Relaxed point defects in B6O (R-3m)

Each is one defect in a periodic cell, named by the atoms that it adds and removes. Nearby atoms may have rearranged, and its site needn't be the most stable one. Unless it was free, the lattice is the bulk crystal's, which may come from another functional.

One B vacancy (B95O16, net moment 1 μB), relaxed in r2SCAN:
111
Lattice="-5.3725 3.1018 8.1864 -5.3725 -3.1018 -8.1864 0 0 24.5591" pbc="T T T"
B -6.256 -2.583 -6.808
B -6.639 -2.366 -3.778
B -7.165 -1.037 -2.716
B -3.572 -1.039 -2.711
B -5.374 -1.624 -0.323
B -9.346 -0.805 0.325
B -6.788 -0.807 0.321
B -3.961 -0.815 0.32
B -1.416 -0.806 0.325
O -8.071 -1.532 0.554
O -2.692 -1.548 0.55
B -5.373 -1.027 1.378
B -9.855 0.506 1.383
B -6.263 0.514 1.383
B -4.484 0.514 1.378
B -5.367 -2.082 2.7
B -8.054 -0.08 3.774
B -2.68 -0.081 3.763
B -5.369 -1.475 4.403
B -9.463 0.734 4.416
B -6.643 0.734 4.419
B -4.093 0.735 4.403
O -10.74 0 4.648
O -5.364 -0.005 4.632
B -8.056 0.52 5.481
B -2.677 0.523 5.46
B -7.165 2.064 5.481
B -3.573 2.064 5.473
B -3.597 -2.058 6.803
B -8.069 -0.525 6.811
B -2.703 -0.508 6.803
O -5.384 0.007 7.63
O -0.014 0.007 7.641
B -6.658 -0.733 7.865
B -4.124 -0.721 7.854
B -1.303 -0.658 7.868
B -5.381 1.48 7.865
B -4.154 -2.359 8.482
B -8.069 0.079 8.511
B -2.721 0.124 8.482
B -3.581 -1.034 9.549
B -1.831 -0.967 9.543
B -7.17 -1.033 9.576
B -5.377 2.074 9.576
B -6.259 -0.517 10.912
B -4.472 -0.52 10.921
B -5.367 1.026 10.912
O -8.051 1.546 11.734
O -2.682 1.546 11.735
B -9.329 0.81 11.949
B -1.411 0.808 11.948
B -5.369 -1.634 11.972
B -6.783 0.814 11.986
B -3.956 0.814 11.972
B -6.78 -0.819 12.627
B -3.955 -0.818 12.618
B -5.367 1.629 12.627
B -9.85 0.506 13.646
B -5.364 -1.037 13.677
B -6.244 0.503 13.731
B -4.471 0.511 13.677
B -0.888 0.512 13.659
B -5.369 -2.069 15.008
B -3.579 1.032 15.008
B -1.801 1.036 14.992
B -7.197 1.054 15.055
O -2.687 -1.551 15.828
O -8.072 -1.542 15.827
B -6.774 -2.268 16.063
B -3.966 -2.287 16.06
B -8.14 -0.093 16.054
B -2.688 -0.074 16.06
B -4.109 2.348 16.063
B -5.353 -1.42 16.719
B -4.133 0.693 16.719
B -1.289 0.742 16.698
O -0.023 0.001 16.926
O -5.297 -0.043 16.976
B -8.137 0.518 17.73
B -2.679 0.527 17.756
B -3.577 2.056 17.751
B -8.033 -0.524 19.06
B -2.68 -0.524 19.082
B -6.249 2.566 19.06
B -4.473 2.582 19.077
O -10.739 -0.001 19.921
O -5.364 -0.005 19.928
B -9.464 -0.733 20.135
B -6.635 -0.734 20.137
B -4.09 -0.741 20.141
B -5.368 1.461 20.137
B -8.05 0.079 20.782
B -2.681 0.074 20.789
B -6.779 2.279 20.782
B -3.957 2.279 20.781
O -8.051 1.547 21.016
O -2.684 1.547 21.02
B -5.371 2.071 21.843
B -9.856 -0.509 23.179
B -6.265 -0.511 23.175
B -4.483 -0.513 23.174
B -0.893 -0.503 23.184
B -5.376 1.028 23.175
B -6.793 0.82 24.236
B -3.967 0.813 24.236
B -5.381 1.629 24.88
B -8.945 1.032 27.269
B -7.166 1.035 27.274
B -3.567 1.036 27.259
B -1.786 1.032 27.264
B -6.644 2.362 28.333
